Relaxed crystal structures

LiAsN2 (Pna21), relaxed in r2SCAN:
{"group": "Pna2_1", "cell": {"a": 5.213, "b": 6.614, "c": 5.031}, "sites": [["Li", "4a", 0.0776, 0.1249, 0], ["As", "4a", 0.069, 0.6254, 0.0075], ["N", "4a", 0.0498, 0.6015, 0.3626], ["N", "4a", 0.1021, 0.1511, 0.4083]]}
